Relaxed point defects in ThW2SiC (Cmcm)

Each is one defect in a periodic cell, named by the atoms that it adds and removes. Nearby atoms may have rearranged, and its site needn't be the most stable one. Unless it was free, the lattice is the bulk crystal's, which may come from another functional.

One interstitial H atom (C8HSi8Th8W16), relaxed in r2SCAN with the lattice free:
41
Lattice="-7.6286 0 0 11.4429 0 -7.8031 -11.4429 -11.374 0" pbc="T T T"
W -3.811 -9.401 -7.361
W 1.908 -3.716 -7.352
W 5.727 -3.716 -7.352
W 0.003 -9.403 -7.343
H -3.811 -10.436 -5.86
Si -5.734 -8.563 -5.86
Si -1.888 -8.563 -5.86
Th -3.811 -6.101 -5.86
Th 0.003 -6.099 -5.86
Si 0.003 -2.9 -5.86
Si 3.818 -2.924 -5.86
Th 1.932 -0.45 -5.86
Th 5.703 -0.45 -5.86
W -7.625 -9.403 -4.378
W -3.811 -9.401 -4.36
W -1.902 -3.716 -4.369
W 1.908 -3.716 -4.369
C -5.716 -5.69 -3.903
C -1.906 -5.69 -3.903
C 3.818 -0.006 -3.913
C 0.003 -0.013 -3.82
W -9.549 -7.667 -3.453
W -5.702 -7.667 -3.453
W -3.811 -1.988 -3.459
W 0.003 -1.982 -3.44
Th -13.347 -10.956 -1.959
Th -9.532 -10.956 -1.959
Si -7.625 -8.452 -1.984
Th -7.625 -5.27 -1.963
Th -3.811 -5.27 -1.955
Si -5.718 -2.779 -1.959
Si -1.904 -2.779 -1.959
Si -11.44 -8.452 -1.934
W -13.363 -7.667 -0.464
W -9.516 -7.667 -0.464
W -7.625 -1.988 -0.458
W -3.811 -1.982 -0.478
C -3.811 -0.013 -0.098
C -9.53 -5.69 -0.015
C -5.721 -5.69 -0.015
C -7.625 -0.006 -0.004
